Relaxed point defects in YNi4Pt (Cmmm)

Each is one defect in a periodic cell, named by the atoms that it adds and removes. Nearby atoms may have rearranged, and its site needn't be the most stable one. Unless it was free, the lattice is the bulk crystal's, which may come from another functional.

One Ni vacancy (Ni31Pt8Y8, net moment 15.4 μB), relaxed in r2SCAN:
47
Lattice="-4.7781 0 -7.9476 4.7781 0 -7.9476 4.7781 -8.9449 0" pbc="T T T"
Ni 3.593 -6.695 -13.936
Ni 1.193 -2.235 -13.905
Ni 2.389 -7.287 -11.921
Ni 4.778 -6.106 -11.94
Y 2.389 -4.462 -11.921
Ni 0 -2.837 -11.912
Ni 2.389 -1.636 -11.921
Y 0 -0.001 -11.919
Pt 2.379 -8.938 -9.938
Pt 7.178 -8.938 -9.938
Ni 1.185 -6.695 -9.906
Ni 3.582 -6.698 -9.936
Ni 5.974 -6.698 -9.936
Pt 0 -4.48 -9.94
Pt 4.778 -4.47 -9.931
Ni -1.197 -2.23 -9.924
Ni 1.197 -2.23 -9.924
Ni 3.585 -2.235 -9.938
Y 0 -8.865 -7.948
Ni 2.443 -7.338 -7.948
Ni 7.113 -7.338 -7.948
Ni 4.778 -6.097 -7.948
Y -2.314 -4.524 -7.948
Y 2.314 -4.524 -7.948
Ni 0 -2.847 -7.948
Ni 4.778 -2.839 -7.948
Ni -2.417 -1.638 -7.948
Ni 2.417 -1.638 -7.948
Y 0 -0.017 -7.948
Pt 2.379 -8.938 -5.957
Pt 7.178 -8.938 -5.957
Ni 1.185 -6.695 -5.989
Ni 3.582 -6.698 -5.959
Ni 5.974 -6.698 -5.959
Pt 0 -4.48 -5.956
Pt 4.778 -4.47 -5.965
Ni -1.197 -2.23 -5.971
Ni 1.197 -2.23 -5.971
Ni 3.585 -2.235 -5.957
Ni 2.389 -7.287 -3.974
Ni 4.778 -6.106 -3.956
Y 2.389 -4.462 -3.974
Ni 0 -2.837 -3.984
Ni 2.389 -1.636 -3.974
Y 0 -0.001 -3.976
Ni 3.593 -6.695 -1.959
Ni 1.193 -2.235 -1.99
